Relaxed structures from a DFT study of a free-standing (001) film of 2 cation layers cut from polar orthorhombic (Pca21) ZrO2; polar axis c, with 1 × (OH⁻ added on the positive face and H⁺ added on the negative face) per 27 Å² cell

They can include metastable forms, forms that only their symmetry keeps from distorting, and reference structures, such as a clean host or a free molecule. Many lattices were held, and may come from another functional. Learned potentials proposed many of the starting structures, and made any amorphous part.

A film (2 H, 9 O and 4 Zr atoms), relaxed in r2SCAN+rVV10:
15
Lattice="5.0622 0 0 0 5.2732 0 0 0 19.8" pbc="T T F"
H 1.507 2.13 6.99
O 2.197 1.445 7.12
O 0.396 3.356 7.708
O 4.453 0.547 8.065
Zr 1.182 5.171 8.347
Zr 3.87 2.38 8.416
O 2.688 3.922 9.288
O 2.25 1.275 9.634
O 0.364 4.613 10.315
O 4.679 2.025 10.351
Zr 3.581 0.115 10.756
Zr 1.518 2.87 10.78
O 2.717 4.066 11.894
O 2.418 1.478 12.148
H 2.86 2.019 12.81

A film (2 H, 9 O and 4 Zr atoms), relaxed in r2SCAN+rVV10:
15
Lattice="5.0622 0 0 0 5.2732 0 0 0 19.7" pbc="T T F"
H 1.519 2.107 6.993
O 2.206 1.423 7.137
O 0.391 3.362 7.725
O 4.444 0.54 8.179
Zr 3.867 2.392 8.449
Zr 1.189 5.162 8.392
O 2.691 3.924 9.324
O 2.249 1.309 9.647
O 4.668 2.045 10.411
O 0.386 4.604 10.363
Zr 3.599 0.14 10.743
Zr 1.535 2.872 10.869
O 2.702 4.121 11.919
O 2.406 1.435 12.201
H 1.991 0.729 12.707

A film (2 H, 9 O and 4 Zr atoms), relaxed in r2SCAN+rVV10:
15
Lattice="5.0622 0 0 0 5.2732 0 0 0 20.8" pbc="T T F"
H 2.678 0.709 6.998
O 2.031 0.58 7.688
O 0.32 3.513 8.686
Zr 1.177 5.208 9.292
O 4.494 0.856 9.493
Zr 4.181 2.746 9.993
O 2.631 4.071 10.422
O 2.254 1.5 10.649
O 0.152 4.3 11.269
Zr 3.552 0.237 11.777
O 4.759 1.921 11.902
Zr 1.567 2.903 12.055
O 2.664 4.223 13.022
O 2.372 1.455 13.31
H 1.985 0.723 13.802
